Relaxed structures: I-42d AgAlTe2(110) on R3m GeTe(11-20)

1 cell of AgAlTe2(110) on 2 of GeTe(11-20), with [1-1-1] along [1-100]; the film is strained by +1.0% and −4.8% in the plane and +1.5% along its normal. The learned potential PET-MAD placed the film on the substrate, for up to three pairs of terminations. DFT then relaxed up to 6 Å on each side of the interface, with the rest of the substrate held and the rest of the film rigid, and the same atoms of each slab alone.

The interface (9 Ag, 9 Al, 22 Ge and 40 Te atoms), relaxed in r2SCAN+rVV10:
80
Lattice="-4.0385 6.0019 0 -4.6005 -6.0019 0 0 0 56" pbc="T T F"
Te -4.815 -3.241 6.93
Te -4.534 2.761 6.93
Ge -4.619 0.068 7.199
Ge -0.3 0.068 7.199
Ge -2.521 -3.065 8.81
Ge -2.24 2.937 8.81
Te -6.836 -0.219 9.003
Te -2.517 -0.219 9.003
Te -4.778 -3.207 11.196
Te -4.497 2.795 11.196
Ge -4.406 0.078 11.275
Ge -0.087 0.078 11.275
Ge -2.319 -3.014 13.26
Te -6.787 -0.207 13.26
Te -2.467 -0.207 13.26
Ge -2.038 2.988 13.26
Te -4.768 -3.208 15.348
Ge -4.338 -0.013 15.348
Ge -0.019 -0.013 15.348
Te -4.487 2.794 15.348
Ge -2.319 -3.014 17.437
Te -6.787 -0.207 17.437
Te -2.467 -0.207 17.437
Ge -2.038 2.988 17.437
Te -4.768 -3.208 19.525
Ge -4.338 -0.013 19.525
Ge -0.019 -0.013 19.525
Te -4.487 2.794 19.525
Ge -2.319 -3.014 21.613
Te -6.787 -0.207 21.613
Te -2.467 -0.207 21.613
Ge -2.038 2.988 21.613
Ge -4.39 0.039 23.623
Te -4.764 -3.21 23.695
Ge -0.037 -0.013 23.662
Te -4.507 2.799 23.691
Te -6.829 -0.214 25.802
Te -2.518 -0.201 25.831
Ge -2.081 2.94 25.823
Ge -2.521 -3.076 25.941
Ge -0.212 0.028 27.686
Te -4.781 -3.24 27.844
Ge -4.424 -0.099 27.828
Te -4.49 2.724 27.873
Te -2.659 -0.286 30.049
Al -4.855 3.906 30.212
Te -7.245 -0.577 30.264
Ag -4.809 -2 30.484
Al -7.149 0.872 32.449
Te -5.042 2.421 32.364
Ag -2.866 0.754 32.617
Te -5.209 -3.608 32.654
Te -7.145 -0.531 34.67
Ag -4.713 3.79 34.74
Al -5.129 -2.158 34.823
Te -2.977 -0.678 34.938
Te -5.318 -3.634 36.971
Ag -7.086 0.822 37.109
Al -2.828 0.836 37.056
Te -4.858 2.432 37.156
Ag -5.066 -2.178 39.309
Te -2.838 -0.57 39.263
Te -7.336 -0.633 39.448
Al -4.845 3.837 39.364
Te -5.037 2.368 41.521
Al -7.147 0.836 41.606
Te -5.139 -3.57 41.707
Ag -2.767 0.822 41.66
Te -7.158 -0.57 43.813
Al -5.126 -2.165 43.914
Ag -4.785 3.824 43.859
Te -3.017 -0.633 43.999
Te -5.268 -3.744 45.974
Al -2.912 0.91 46.138
Te -5.061 2.375 46.227
Ag -7.243 0.38 46.498
Ag -5.185 -1.637 47.693
Al -4.65 4.415 47.776
Te -2.808 -0.375 48.392
Te -7.318 -0.658 49.053

The strained slab of I-42d AgAlTe2(110) alone (9 Ag, 9 Al and 18 Te atoms), relaxed in r2SCAN+rVV10:
36
Lattice="-4.0385 6.0019 0 -4.6005 -6.0019 0 0 0 33.6" pbc="T T F"
Te -2.845 -0.577 7.077
Te -7.338 -0.42 7.79
Ag -4.905 -1.637 8.438
Al -5.001 4.481 8.431
Ag -2.744 0.366 9.663
Te -4.856 2.332 9.89
Al -7.09 0.941 9.98
Te -5.247 -3.676 10.176
Te -7.162 -0.525 12.164
Ag -4.761 3.817 12.221
Al -5.157 -2.157 12.296
Te -3.019 -0.626 12.323
Te -5.324 -3.634 14.433
Al -2.833 0.835 14.518
Ag -7.092 0.821 14.572
Te -4.864 2.432 14.619
Te -2.843 -0.57 16.725
Ag -5.071 -2.178 16.771
Al -4.85 3.836 16.826
Te -7.342 -0.633 16.911
Te -5.043 2.368 18.983
Al -7.152 0.835 19.068
Ag -2.772 0.821 19.122
Te -5.145 -3.57 19.169
Te -7.163 -0.57 21.276
Ag -4.79 3.824 21.321
Al -5.131 -2.166 21.376
Te -3.022 -0.634 21.461
Te -5.273 -3.744 23.436
Al -2.917 0.91 23.6
Te -5.066 2.374 23.689
Ag -7.248 0.379 23.96
Ag -5.19 -1.637 25.155
Al -4.656 4.415 25.238
Te -2.813 -0.375 25.855
Te -7.323 -0.658 26.515
